Relaxed point defects in SrB2S4 (P21/c)

Each is one defect in a periodic cell, named by the atoms that it adds and removes. Nearby atoms may have rearranged, and its site needn't be the most stable one. Unless it was free, the lattice is the bulk crystal's, which may come from another functional.

S in place of one B atom (B23S49Sr12, charge +2, atomic moments summing to 0.7 μB), loosely relaxed in r2SCAN:
84
Lattice="-8.6321 0 5.7087 2.2705 0 11.5153 0 14.204 0" pbc="T T T"
S -1.57 3.325 2.846
S -0.586 10.891 2.902
S -4.56 4.352 3.207
B -4.698 8.304 3.265
S -3.075 7.286 3.724
S -3.901 1.41 3.781
B -3.193 3.19 3.876
Sr -2.801 12.827 3.948
S -5.933 8.493 4.739
B -6.517 10.331 4.716
B -0.083 10.54 4.73
Sr -0.482 5.418 4.767
S -6.578 0.025 4.883
S -0.115 0.135 4.948
S 0.319 8.647 4.902
B -5.031 1.15 5.302
S -5.086 11.354 5.451
S -2.671 3.587 5.698
S -8.123 10.494 5.787
S -1.656 10.672 5.789
S -5.717 2.736 6.041
S 0.827 2.832 6.092
B -5.726 12.991 6.138
B 0.728 13.073 6.187
S -4.168 14.087 6.54
S -4.931 5.573 6.557
B -4.268 3.753 6.737
Sr -3.656 8.572 6.654
Sr -8.07 1.437 7.422
Sr -1.509 1.446 7.534
B -7.644 11.061 7.548
B -1.104 11.044 7.623
S -1.078 6.971 7.716
S -6.868 12.788 7.668
S -0.418 12.827 7.704
S -7.574 6.959 7.924
B -5.944 5.799 8.156
B 0.511 5.943 8.206
S 0.297 9.914 8.271
S -6.167 9.993 8.292
S -3.728 3.321 8.536
S -2.72 10.837 8.646
S -0.149 4.334 8.933
S -4.522 6.768 8.915
S -6.712 4.313 8.96
B -0.35 8.299 8.982
S -6.792 8.326 9.254
S 1.262 7.267 9.466
S -5.998 1.404 9.56
B -5.31 3.188 9.617
S 0.597 1.434 9.65
B 1.237 3.242 9.668
Sr -4.776 12.849 9.849
Sr 1.658 12.764 9.799
S -1.574 8.479 10.436
B -2.172 10.311 10.442
Sr -2.432 5.416 10.468
S -2.17 0.141 10.649
B -7.167 1.219 11.062
B -0.594 1.211 11.123
S -0.74 11.391 11.135
S -7.232 11.482 11.132
S -4.758 3.665 11.415
S 1.784 3.741 11.474
S -3.761 10.45 11.536
S -1.246 2.814 11.87
B -1.386 13.001 11.873
S 0.191 14.072 12.347
S -6.342 14.156 12.334
B -6.341 3.859 12.484
S -6.887 5.724 12.454
B 0.198 3.873 12.564
S -0.347 5.72 12.585
Sr 0.463 8.683 12.565
Sr -5.937 8.654 12.753
Sr -3.676 1.448 13.178
B -3.208 10.969 13.336
S -2.605 12.789 13.333
S -3.185 7.007 13.522
B -1.598 5.942 14.014
S -1.788 9.922 14.063
S -5.812 3.337 14.279
S -4.788 10.856 14.442
Sr -4.739 5.605 15.869

Sr in place of one S atom (B24S47Sr13, charge +2), loosely relaxed in r2SCAN:
84
Lattice="-8.6321 0 5.7087 2.2705 0 11.5153 0 14.204 0" pbc="T T T"
S -0.568 10.95 2.836
S -1.482 3.456 2.898
B -4.739 8.257 3.235
S -4.555 4.251 3.328
S -3.175 7.218 3.736
Sr -3.229 12.38 3.79
Sr -0.212 13.963 3.946
S -3.473 1.348 3.972
B -3.049 3.246 4.006
Sr -6.916 5.722 4.606
Sr -0.553 5.812 4.602
B -6.581 10.266 4.624
B 0.016 10.534 4.64
S -6.359 0.062 4.744
S -5.875 8.497 4.746
S 0.619 8.706 4.738
B -4.774 1.088 5.355
S -5.181 11.29 5.419
S -8.176 10.457 5.673
S -1.563 10.699 5.692
S -2.557 3.739 5.841
S -5.495 2.687 6.031
B -5.701 12.982 6.061
B 1.124 13.337 6.253
S 0.831 2.347 6.374
S -4.072 13.922 6.552
Sr -8.016 1.654 6.784
B -4.209 3.831 6.846
S -4.907 5.626 6.822
Sr -3.771 8.578 6.89
B -7.593 10.98 7.448
S -0.375 13.062 7.432
B -0.982 11.149 7.476
S -6.965 12.806 7.493
S -1.121 7.009 7.661
S -7.68 6.967 7.803
Sr -1.477 1.644 8.015
S 0.411 9.993 8.12
B 0.389 5.867 8.173
S -6.182 9.899 8.179
B -6.129 5.837 8.286
S -2.574 10.959 8.548
S -3.844 3.263 8.675
B -0.276 8.355 8.848
S -6.842 4.218 8.977
B -6.861 8.331 8.969
S -0.271 4.315 9.055
S 1.264 7.23 9.309
S -5.324 7.204 9.49
Sr 1.67 12.65 9.589
Sr -4.702 12.786 9.649
S -6.239 1.206 9.668
B -5.484 3.087 9.693
B 1.235 3.359 9.782
S 0.873 1.458 9.983
S -1.466 8.544 10.332
B -2.099 10.354 10.349
Sr -2.701 5.619 10.378
S -2.047 0.194 10.709
S -7.18 11.755 10.905
S -0.683 11.404 11.102
B -0.473 1.199 11.313
S -3.744 10.385 11.38
B -6.967 0.774 11.467
S -4.892 3.519 11.473
S 1.741 4.073 11.505
B -1.36 12.967 11.865
S -1.177 2.795 11.968
S -7.152 5.469 12.377
S -0.588 5.707 12.539
Sr -5.901 8.383 12.508
Sr 0.576 8.544 12.538
S 0.238 13.98 12.514
B -6.465 3.676 12.565
B 0.175 3.966 12.638
S -5.801 13.946 12.603
B -3.247 10.877 13.192
S -2.723 12.733 13.163
Sr -3.494 1.592 13.436
S -3.297 6.912 13.562
S -1.812 9.818 13.911
B -1.713 5.869 14.051
S -4.81 10.696 14.303
S -5.831 3.474 14.391

Sr in place of one S atom (B24S47Sr13, charge +4), relaxed in r2SCAN:
84
Lattice="-8.6321 0 5.7087 2.2705 0 11.5153 0 14.204 0" pbc="T T T"
Sr 0.186 1.16 2.28
S -1.629 3.472 2.905
S -0.483 10.767 2.893
S -4.652 4.402 3.234
B -4.618 8.385 3.275
S -4.073 1.537 3.642
S -3.077 7.264 3.718
Sr -2.717 12.496 3.828
B -3.24 3.347 3.9
Sr -0.434 5.712 4.63
S 0.665 8.473 4.716
B 0.012 10.288 4.701
B -6.457 10.394 4.722
S -5.741 8.618 4.794
S -6.49 0.013 4.888
S -0.105 0.142 4.994
B -4.76 0.589 5.011
Sr -6.308 2.995 5.306
S -5.032 11.447 5.449
S -2.643 3.594 5.748
S -1.595 10.446 5.75
S -8.049 10.506 5.775
S 0.879 2.79 6.152
B 0.742 12.966 6.165
B -5.714 12.975 6.256
S -5.074 5.507 6.541
S -4.053 14.102 6.504
B -3.898 4.193 6.948
Sr -3.711 8.59 6.927
S -7.677 6.959 7.634
B -7.507 10.927 7.58
B -1.094 10.963 7.559
S -0.448 12.766 7.622
Sr -1.336 1.442 7.679
S -1.197 6.91 7.742
S -6.874 12.769 7.707
B -6.198 5.82 8.111
B 0.386 5.873 8.24
S -6.098 9.827 8.251
S 0.296 9.856 8.25
S -3.759 3.321 8.529
S -2.69 10.863 8.632
S -6.837 4.148 8.74
B -6.814 8.229 8.913
S -0.222 4.267 9.013
B -0.422 8.287 8.967
S -5.303 7.024 9.318
S 1.113 7.227 9.484
S -5.899 1.394 9.617
B -5.41 3.255 9.601
B 1.253 3.266 9.715
Sr 1.618 12.592 9.722
S 0.785 1.41 9.754
Sr -4.831 12.631 9.865
Sr -2.579 5.687 10.388
S -1.595 8.513 10.441
B -2.162 10.339 10.43
S -2.068 0.129 10.578
B -7.105 1.181 11.125
S -7.221 11.392 11.116
S -0.722 11.38 11.138
B -0.498 1.176 11.154
S -4.828 3.848 11.346
S 1.797 3.819 11.523
S -3.724 10.446 11.548
S -1.196 2.765 11.875
B -1.363 12.985 11.86
S -6.317 14.055 12.326
S 0.242 14 12.363
B -6.36 3.919 12.499
S -6.999 5.711 12.507
S -0.529 5.7 12.516
B 0.151 3.911 12.594
Sr 0.555 8.628 12.559
Sr -5.955 8.685 12.57
Sr -3.742 1.433 12.812
B -3.175 10.991 13.322
S -2.609 12.834 13.299
S -3.201 7.123 13.525
B -1.673 6.022 14.023
S -1.709 9.972 14.02
S -5.768 3.468 14.363
S -4.735 10.835 14.433
Sr -4.981 6.25 15.854

Sr in place of one S atom (B24S47Sr13, charge -2), relaxed in r2SCAN:
84
Lattice="-8.6321 0 5.7087 2.2705 0 11.5153 0 14.204 0" pbc="T T T"
Sr -1.651 8.644 1.163
S -1.679 3.364 2.75
S -0.534 10.898 2.963
S -4.669 4.372 3.16
B -4.689 8.339 3.285
S -4.018 1.447 3.718
S -3.121 7.237 3.698
B -3.28 3.219 3.822
Sr -2.96 12.802 3.976
Sr -0.549 5.533 4.524
S 0.491 8.423 4.689
B -6.476 10.349 4.747
B 0.005 10.283 4.744
Sr 0.441 13.763 4.733
S -5.832 8.537 4.81
S -6.627 0.068 4.957
B -5.063 1.199 5.27
S -5.091 11.425 5.497
S -2.702 3.662 5.635
S -8.095 10.546 5.788
S -1.587 10.494 5.795
S -5.713 2.797 6.04
S 0.965 2.579 6.205
B -5.747 13.065 6.205
S -4.171 14.139 6.535
B -4.276 3.862 6.718
S -4.903 5.687 6.691
Sr -3.771 8.582 6.913
Sr -8.095 1.566 7.31
Sr -1.521 1.514 7.531
S -0.38 12.802 7.506
B -7.565 10.99 7.605
B -1.041 11.002 7.609
S -7.698 6.935 7.701
S -6.888 12.797 7.742
S -1.193 7.047 7.791
B -6.111 5.856 8.164
B 0.375 5.934 8.172
S -6.19 9.832 8.268
S 0.382 9.922 8.304
S -3.726 3.409 8.523
S -2.635 10.821 8.679
S -6.776 4.245 8.879
S -0.278 4.341 8.925
B -6.897 8.237 8.957
B -0.313 8.326 9.019
S -5.317 7.163 9.419
S 1.258 7.212 9.407
S 0.643 1.474 9.629
B -5.31 3.241 9.609
B 1.186 3.319 9.632
Sr 1.727 12.703 9.601
S -5.896 1.376 9.717
Sr -4.67 12.761 9.817
Sr -2.611 5.641 10.315
S -1.451 8.535 10.542
B -2.081 10.349 10.492
S -2.154 0.133 10.581
B -0.584 1.241 11.07
S -7.064 11.187 11.168
S -0.668 11.448 11.164
S 1.679 3.847 11.441
S -4.82 3.883 11.369
B -6.375 1.272 11.54
S -3.685 10.446 11.552
S -1.325 2.836 11.764
B -1.363 13.055 11.866
S 0.182 14.166 12.326
S -7.149 5.703 12.356
B -6.426 3.914 12.486
B 0.064 3.928 12.495
S -0.554 5.755 12.466
Sr -5.989 8.614 12.531
S -6.086 13.894 12.492
B -7.265 12.398 12.624
Sr -3.837 1.536 13.019
B -3.166 10.979 13.349
S -2.617 12.82 13.299
S -3.281 7.081 13.557
B -1.718 5.962 13.969
S -1.731 9.935 14.07
S -5.84 3.552 14.308
S -4.734 10.785 14.451
Sr -4.725 5.699 16.103

Sr in place of one S atom (B24S47Sr13, charge +3, atomic moments summing to 0.5 μB), loosely relaxed in r2SCAN:
84
Lattice="-8.6321 0 5.7087 2.2705 0 11.5153 0 14.204 0" pbc="T T T"
Sr 0.254 1.134 2.176
S -1.623 3.419 2.869
S -0.512 10.791 2.895
S -4.65 4.342 3.21
B -4.642 8.373 3.264
S -3.116 7.234 3.725
S -3.904 1.432 3.79
B -3.23 3.281 3.891
Sr -2.754 12.633 3.939
Sr -0.428 5.661 4.587
S 0.634 8.466 4.695
B 0.006 10.299 4.69
B -6.495 10.412 4.697
S -5.773 8.631 4.778
S -0.078 0.119 4.961
S -6.563 0.199 5.122
B -4.77 0.834 5.316
Sr -6.325 3.04 5.323
S -5.093 11.506 5.387
S -2.599 3.645 5.728
S -1.593 10.474 5.749
S -8.079 10.517 5.767
S 0.87 2.773 6.13
B 0.773 12.962 6.154
B -5.717 13.006 6.292
S -5.04 5.505 6.544
S -4.008 13.981 6.626
B -3.871 4.162 6.935
Sr -3.716 8.597 6.894
Sr -1.411 1.407 7.606
S -7.679 6.924 7.63
B -7.529 10.916 7.582
B -1.079 10.969 7.557
S -0.4 12.764 7.63
S -1.199 6.917 7.734
S -6.878 12.728 7.742
B -6.177 5.808 8.104
B 0.387 5.877 8.21
S -6.121 9.8 8.231
S 0.304 9.853 8.246
S -3.722 3.319 8.539
S -2.68 10.863 8.624
S -6.805 4.134 8.734
B -6.829 8.209 8.905
S -0.233 4.278 8.979
B -0.418 8.287 8.96
S -5.303 7.021 9.319
S 1.123 7.224 9.459
S -5.906 1.375 9.583
B -5.382 3.22 9.588
S 0.714 1.417 9.691
B 1.225 3.262 9.683
Sr 1.671 12.674 9.747
Sr -4.789 12.694 9.826
Sr -2.577 5.655 10.386
S -1.585 8.514 10.443
B -2.152 10.345 10.423
S -2.112 0.132 10.596
B -7.097 1.173 11.101
B -0.533 1.181 11.123
S -7.201 11.383 11.097
S -0.713 11.399 11.121
S -4.818 3.783 11.355
S 1.771 3.803 11.493
S -3.72 10.473 11.533
S -1.221 2.775 11.845
B -1.368 12.993 11.86
S 0.226 14.026 12.336
S -6.292 14.067 12.311
B -6.367 3.897 12.478
S -6.998 5.7 12.473
S -0.525 5.692 12.523
Sr -5.961 8.689 12.532
B 0.14 3.895 12.578
Sr 0.541 8.641 12.57
Sr -3.652 1.437 12.98
B -3.178 10.992 13.32
S -2.583 12.822 13.327
S -3.222 7.095 13.517
B -1.694 5.984 14.018
S -1.724 9.963 14.028
S -5.788 3.458 14.344
S -4.765 10.832 14.398
Sr -4.98 6.229 15.856

Sr in place of one S atom (B24S47Sr13, charge +1, atomic moments summing to 0.3 μB), relaxed in r2SCAN:
84
Lattice="-8.6321 0 5.7087 2.2705 0 11.5153 0 14.204 0" pbc="T T T"
S -0.505 10.803 2.769
S -1.588 3.592 2.932
B -4.694 8.268 3.198
S -4.645 4.328 3.286
S -3.135 7.204 3.67
Sr -2.882 12.427 3.722
S -3.686 1.428 3.848
B -3.183 3.32 3.965
Sr -0.802 1.211 4.603
Sr -0.539 5.896 4.643
B -6.493 10.274 4.601
B 0.045 10.503 4.602
S -6.41 0.027 4.728
Sr -6.955 5.723 4.673
S -5.816 8.488 4.72
S 0.695 8.679 4.737
B -4.872 1.102 5.32
S -5.061 11.317 5.312
S -8.09 10.46 5.641
S -1.538 10.588 5.681
S -2.621 3.712 5.803
S -5.603 2.682 6.047
B -5.663 12.942 6.028
B 1.031 13.306 6.106
S -4.05 13.977 6.483
S 0.914 2.286 6.567
S -4.896 5.593 6.838
Sr -8.021 1.349 6.931
B -4.269 3.771 6.856
Sr -3.736 8.602 6.855
B -7.529 10.952 7.434
B -0.972 11.118 7.446
S -0.38 13.026 7.391
S -6.882 12.76 7.485
S -1.102 6.974 7.672
S -7.651 6.955 7.79
S -6.113 9.859 8.148
S 0.42 9.962 8.124
Sr -1.499 1.589 8.177
B 0.411 5.847 8.206
B -6.117 5.822 8.303
S -2.567 10.953 8.525
S -3.875 3.234 8.682
B -0.272 8.34 8.861
S -6.853 4.229 9.019
B -6.806 8.314 8.957
S -0.244 4.303 9.101
S 1.277 7.222 9.336
S -5.29 7.179 9.495
Sr 1.694 12.618 9.521
Sr -4.779 12.765 9.612
S -6.298 1.246 9.688
B -5.512 3.061 9.729
B 1.252 3.309 9.819
S 0.852 1.414 9.97
Sr -2.709 5.617 10.339
S -1.48 8.535 10.323
B -2.091 10.358 10.325
S -2.114 0.166 10.71
S -7.184 11.677 10.908
S -0.674 11.406 11.062
B -0.496 1.155 11.302
S -3.716 10.427 11.372
B -6.948 0.72 11.47
S -4.876 3.524 11.496
S 1.768 3.917 11.577
B -1.358 12.953 11.856
S -1.201 2.753 11.972
S -7.128 5.455 12.413
S -0.609 5.692 12.462
Sr -5.864 8.429 12.509
Sr 0.608 8.549 12.492
S -5.789 13.829 12.528
S 0.209 13.953 12.466
B -6.409 3.685 12.636
B 0.148 3.946 12.6
B -3.197 10.886 13.188
S -2.636 12.716 13.242
Sr -3.594 1.477 13.359
S -3.293 6.956 13.516
S -1.758 9.817 13.882
B -1.726 5.896 13.987
S -4.758 10.686 14.29
S -5.795 3.466 14.456

Sr in place of one S atom (B24S47Sr13, charge -1, atomic moments summing to 0.2 μB), relaxed in r2SCAN:
84
Lattice="-8.6321 0 5.7087 2.2705 0 11.5153 0 14.204 0" pbc="T T T"
Sr -1.658 8.636 1.154
S -1.676 3.379 2.768
S -0.526 10.909 2.961
S -4.67 4.376 3.177
B -4.688 8.341 3.285
S -4.008 1.451 3.724
S -3.12 7.242 3.7
B -3.281 3.228 3.832
Sr -2.984 12.751 3.963
Sr -0.562 5.572 4.528
S 0.498 8.428 4.685
B 0.011 10.285 4.737
B -6.478 10.35 4.74
Sr 0.442 13.715 4.701
S -5.827 8.543 4.809
S -6.619 0.076 4.953
B -5.059 1.211 5.282
S -5.094 11.43 5.497
S -2.697 3.661 5.647
S -8.095 10.541 5.782
S -1.587 10.493 5.783
S -5.705 2.813 6.033
S 0.961 2.564 6.219
B -5.742 13.069 6.196
S -4.174 14.16 6.543
B -4.273 3.87 6.728
S -4.905 5.687 6.692
Sr -3.769 8.575 6.915
Sr -8.059 1.603 7.298
S -0.381 12.818 7.472
Sr -1.498 1.542 7.592
B -7.56 10.983 7.593
B -1.046 11.005 7.589
S -7.695 6.935 7.698
S -6.885 12.793 7.731
S -1.193 7.043 7.781
B -6.117 5.857 8.166
B 0.372 5.933 8.176
S -6.184 9.832 8.263
S 0.38 9.929 8.288
S -3.735 3.415 8.535
S -2.635 10.829 8.667
S -6.785 4.246 8.884
S -0.279 4.34 8.94
B -6.89 8.238 8.954
B -0.315 8.33 9.004
S -5.32 7.16 9.423
S 1.251 7.214 9.399
B -5.323 3.24 9.614
B 1.187 3.322 9.649
Sr 1.719 12.687 9.595
S -5.915 1.374 9.705
S 0.655 1.471 9.663
Sr -4.661 12.75 9.808
Sr -2.621 5.657 10.327
S -1.452 8.535 10.527
B -2.081 10.347 10.481
S -2.139 0.136 10.583
B -0.583 1.237 11.101
S -7.053 11.186 11.16
S -0.665 11.442 11.155
S -4.831 3.864 11.38
B -6.425 1.241 11.514
S 1.68 3.864 11.45
S -3.683 10.442 11.545
S -1.32 2.83 11.784
B -1.352 13.039 11.868
S -7.155 5.694 12.36
S 0.181 14.141 12.354
B -6.436 3.912 12.495
B 0.067 3.931 12.505
S -0.557 5.751 12.473
Sr -5.981 8.602 12.528
S -6.085 13.889 12.48
B -7.267 12.403 12.606
Sr -3.848 1.517 13.02
B -3.165 10.977 13.341
S -2.615 12.818 13.294
S -3.277 7.081 13.557
B -1.717 5.964 13.976
S -1.729 9.936 14.063
S -5.843 3.546 14.317
S -4.732 10.786 14.443
Sr -4.726 5.722 16.1

B in place of one S atom (B25S47Sr12, charge +1), loosely relaxed in r2SCAN:
84
Lattice="-8.6321 0 5.7087 2.2705 0 11.5153 0 14.204 0" pbc="T T T"
S -1.573 3.379 2.802
S -0.584 10.778 2.896
S -4.612 4.284 3.197
B -4.715 8.293 3.239
S -3.153 7.201 3.69
S -3.707 1.379 3.901
B -3.163 3.226 3.888
Sr -2.836 12.579 3.999
Sr -0.542 5.702 4.531
S -5.904 8.508 4.725
B -6.52 10.329 4.698
B -0.094 10.254 4.698
S 0.647 8.499 4.784
S -6.537 0.097 4.906
B -4.942 1.157 5.352
S -5.12 11.396 5.442
S -2.638 3.752 5.696
S -1.699 10.348 5.743
S -8.121 10.517 5.751
S 0.817 2.717 6.113
S -5.626 2.761 6.056
B -5.768 13.015 6.168
B 0.537 12.842 6.27
S -4.978 5.691 6.631
S -4.151 14.055 6.598
B -4.259 3.916 6.723
Sr -3.87 8.496 6.866
Sr -8.007 1.536 7.277
B -1.206 10.877 7.544
S -0.743 12.758 7.499
B -7.596 10.981 7.57
Sr -1.613 1.613 7.713
S -7.675 7.043 7.719
S -6.966 12.812 7.661
S -1.187 7.013 7.776
B -6.127 5.927 8.149
B 0.376 5.918 8.189
S 0.302 9.916 8.227
S -6.174 9.916 8.275
S -3.742 3.546 8.559
S -2.763 10.709 8.64
S -6.802 4.334 8.888
S -0.267 4.317 8.95
B -6.832 8.305 8.98
B -0.333 8.309 8.991
S -5.276 7.191 9.398
S 1.234 7.21 9.417
S 0.63 1.414 9.594
S -5.88 1.496 9.56
B 1.184 3.266 9.628
B -5.337 3.355 9.594
Sr 1.671 12.69 9.641
Sr -4.812 12.706 9.761
Sr -2.598 5.709 10.385
B -2.152 10.311 10.445
S -1.472 8.52 10.515
S -2.177 0.15 10.635
B -6.984 1.351 10.966
S -7.373 11.474 11.041
B -0.566 1.188 11.082
S -0.726 11.427 11.066
S -4.824 3.807 11.408
S 1.739 3.776 11.425
S -3.735 10.461 11.532
S -1.246 2.792 11.8
B -7.156 14.152 11.762
B -1.355 13.007 11.853
S 0.234 14.072 12.286
S -7.117 5.703 12.377
B -6.415 3.934 12.464
B 0.149 3.879 12.514
S -0.497 5.688 12.484
Sr -5.903 8.534 12.631
Sr 0.606 8.571 12.595
S -5.646 13.822 12.693
Sr -3.518 1.627 13.28
B -3.177 10.974 13.321
S -2.508 12.783 13.357
S -3.257 6.976 13.517
B -1.682 5.887 13.971
S -1.763 9.884 14.015
S -5.867 3.461 14.258
S -4.761 10.8 14.407
Sr -4.746 5.671 16.034

B in place of one S atom (B25S47Sr12, charge -1), loosely relaxed in r2SCAN:
84
Lattice="-8.6321 0 5.7087 2.2705 0 11.5153 0 14.204 0" pbc="T T T"
Sr -1.7 8.564 1.129
S -1.525 3.325 2.865
S -0.569 10.812 2.884
B -4.741 8.253 3.218
S -4.576 4.264 3.318
S -3.157 7.223 3.717
B -3.069 3.305 4.037
Sr -2.727 12.765 3.976
S -3.692 1.479 4.219
Sr -0.365 5.647 4.515
B -6.59 10.281 4.614
S -5.931 8.481 4.695
S 0.606 8.535 4.74
B -0.014 10.36 4.691
S -6.866 14.089 4.693
S -0.031 0.107 4.862
S -5.18 11.363 5.269
S -2.481 4.041 5.741
S -8.175 10.408 5.713
S -1.607 10.511 5.76
B -5.932 12.971 5.915
B -4.334 1.265 5.976
S 0.841 2.773 6.067
B 0.761 13.039 6.118
B -4.81 2.644 6.506
S -4.191 13.76 6.618
S -4.905 5.791 6.673
B -4.076 4.071 6.843
Sr -3.817 8.617 6.818
Sr -7.681 1.498 7.087
Sr -1.637 1.576 7.347
B -7.618 10.953 7.498
S -7.001 12.76 7.522
B -1.061 11.003 7.565
S -0.445 12.824 7.599
S -7.656 7.008 7.727
S -1.151 7.016 7.796
B 0.414 5.928 8.245
B -6.057 5.952 8.171
S -6.181 9.896 8.213
S 0.35 9.904 8.259
S -2.657 10.831 8.634
S -3.618 3.566 8.686
S -6.686 4.32 8.862
S -0.265 4.352 8.997
B -6.829 8.312 8.971
B -0.327 8.314 9.007
S -5.261 7.234 9.449
S -5.911 1.47 9.518
S 1.258 7.238 9.466
S 0.431 1.434 9.604
B -5.27 3.288 9.638
Sr -4.872 12.769 9.649
B 1.125 3.227 9.673
Sr 1.594 12.676 9.774
B -2.14 10.358 10.447
Sr -2.571 5.677 10.525
S -1.494 8.542 10.507
S -2.273 0.123 10.726
B -7.1 1.191 11.017
B -0.693 1.192 11.143
S -7.217 11.425 11.092
S -0.739 11.431 11.165
S -4.789 3.693 11.484
S 1.711 3.703 11.468
S -3.75 10.514 11.482
S -1.319 2.78 11.938
B -1.42 13.023 11.912
S -6.274 14.106 12.242
S 0.147 14.102 12.375
B -6.4 3.85 12.507
S -7.031 5.676 12.473
Sr -5.935 8.566 12.548
B 0.145 3.81 12.614
S -0.454 5.648 12.596
B -3.233 10.941 13.309
S -2.572 12.75 13.417
S -3.279 6.891 13.533
Sr -3.63 1.394 13.57
S -1.817 9.83 13.969
B -1.681 5.862 14.056
S -5.896 3.378 14.331
S -4.853 10.736 14.321
Sr -4.776 5.676 16.082

B in place of one S atom (B25S47Sr12, charge -3), relaxed in r2SCAN:
84
Lattice="-8.6321 0 5.7087 2.2705 0 11.5153 0 14.204 0" pbc="T T T"
Sr -1.63 8.543 1.15
S -1.567 3.366 2.773
S -0.528 10.845 2.924
S -4.596 4.286 3.193
B -4.74 8.241 3.194
S -3.143 7.184 3.655
B -3.116 3.259 3.921
S -3.721 1.447 4.065
Sr -2.752 12.8 4.136
Sr -0.457 5.626 4.576
B -6.53 10.282 4.639
S -5.964 8.438 4.653
B 0.037 10.376 4.738
S 0.641 8.555 4.801
S -6.424 0.086 4.858
S -0.047 0.051 4.927
Sr -6.788 5.058 4.973
B -5.342 1.688 5.128
S -5.102 11.31 5.353
S -2.618 3.925 5.665
S -8.121 10.468 5.732
S -1.547 10.532 5.811
S 0.781 2.775 6.066
B -5.578 2.879 6.117
B -5.59 12.976 6.153
B 0.796 13.026 6.19
B -4.378 3.885 6.678
Sr -3.829 8.689 6.768
S -4.742 5.838 6.864
S -3.923 13.521 6.869
Sr -7.726 1.622 7.143
Sr -1.89 1.434 7.163
B -7.57 11.001 7.535
S -6.951 12.806 7.54
B -0.994 10.979 7.629
S -0.362 12.79 7.702
S -7.621 7.039 7.809
S -1.134 7.053 7.783
B 0.432 5.943 8.217
B -5.988 5.993 8.274
S -6.152 9.929 8.252
S 0.42 9.885 8.304
S -3.752 3.4 8.544
S -2.588 10.764 8.689
S -0.3 4.367 8.91
S -6.694 4.427 9.017
B -6.807 8.346 9.029
B -0.261 8.29 9.035
S 0.309 1.435 9.449
S -5.995 1.441 9.547
S 1.298 7.205 9.453
S -5.205 7.337 9.517
B -5.314 3.238 9.631
B 1.053 3.206 9.579
Sr -4.806 12.749 9.624
Sr 1.742 12.859 9.824
Sr -2.63 5.607 10.327
B -2.053 10.311 10.485
S -1.417 8.498 10.557
S -2.268 0.054 10.696
B -0.725 1.182 11.042
B -7.142 1.194 11.051
S -7.162 11.433 11.14
S -0.647 11.422 11.167
S 1.599 3.608 11.388
S -4.797 3.656 11.472
S -3.67 10.507 11.52
S -1.387 2.761 11.844
B -1.347 13.017 11.894
S -6.27 14.126 12.3
S 0.201 14.15 12.269
S -0.502 5.648 12.442
S -7.038 5.685 12.425
B -6.429 3.848 12.476
B 0.07 3.805 12.513
Sr -5.871 8.527 12.632
B -3.15 10.974 13.335
S -2.469 12.77 13.429
S -3.248 6.942 13.453
Sr -3.593 1.533 13.557
B -1.685 5.869 13.924
S -1.764 9.84 14.015
S -5.945 3.357 14.283
S -4.782 10.826 14.357

B in place of one S atom (B25S47Sr12, charge +2, atomic moments summing to 0.7 μB), loosely relaxed in r2SCAN:
84
Lattice="-8.6321 0 5.7087 2.2705 0 11.5153 0 14.204 0" pbc="T T T"
S -1.57 3.377 2.819
S -0.592 10.778 2.873
S -4.604 4.276 3.224
B -4.725 8.292 3.22
S -3.171 7.206 3.703
S -3.67 1.375 3.943
B -3.147 3.228 3.919
Sr -2.838 12.579 3.99
Sr -0.572 5.733 4.512
S -5.929 8.524 4.689
B -6.531 10.347 4.678
B -0.096 10.268 4.664
S 0.668 8.53 4.782
S -6.528 0.113 4.89
B -4.932 1.158 5.37
S -5.127 11.405 5.421
S -2.633 3.767 5.725
S -1.68 10.373 5.728
S -8.129 10.498 5.739
S 0.791 2.697 6.126
S -5.622 2.757 6.066
B -5.779 13.018 6.148
B 0.627 12.814 6.26
S -4.982 5.687 6.648
S -4.155 14.038 6.615
B -4.264 3.916 6.744
Sr -3.868 8.505 6.835
Sr -8.029 1.54 7.268
B -1.164 10.879 7.518
B -7.603 10.976 7.549
S -0.668 12.79 7.469
S -7.003 12.814 7.621
Sr -1.654 1.621 7.74
S -7.672 7.048 7.723
S -1.187 7.017 7.759
B -6.131 5.93 8.164
B 0.361 5.912 8.186
S 0.332 9.924 8.213
S -6.168 9.924 8.252
S -3.764 3.523 8.583
S -2.721 10.733 8.608
S -6.818 4.332 8.901
S -0.284 4.31 8.95
B -6.822 8.314 8.972
B -0.33 8.311 8.97
S -5.274 7.2 9.401
S 1.223 7.2 9.41
S 0.614 1.417 9.612
S -5.918 1.463 9.572
B -5.363 3.348 9.605
B 1.169 3.269 9.636
Sr -4.779 12.689 9.626
Sr 1.648 12.687 9.746
Sr -2.601 5.708 10.392
B -2.15 10.327 10.43
S -1.477 8.536 10.488
S -2.212 0.158 10.64
B -6.987 1.357 11
S -7.345 11.492 10.98
B -0.592 1.19 11.091
S -0.738 11.442 11.078
S -4.832 3.773 11.418
S 1.726 3.779 11.428
S -3.744 10.49 11.503
S -1.252 2.798 11.812
B -6.999 14.143 11.843
B -1.379 13.023 11.854
S 0.208 14.082 12.306
S -7.137 5.679 12.371
B -6.413 3.929 12.472
B 0.147 3.878 12.532
S -0.495 5.683 12.51
Sr -5.865 8.492 12.636
Sr 0.6 8.561 12.599
S -5.581 13.719 12.742
Sr -3.509 1.636 13.345
B -3.185 10.976 13.305
S -2.528 12.791 13.355
S -3.262 6.957 13.51
B -1.689 5.882 13.985
S -1.775 9.88 13.992
S -5.883 3.441 14.257
S -4.781 10.818 14.382
Sr -4.757 5.673 16.041
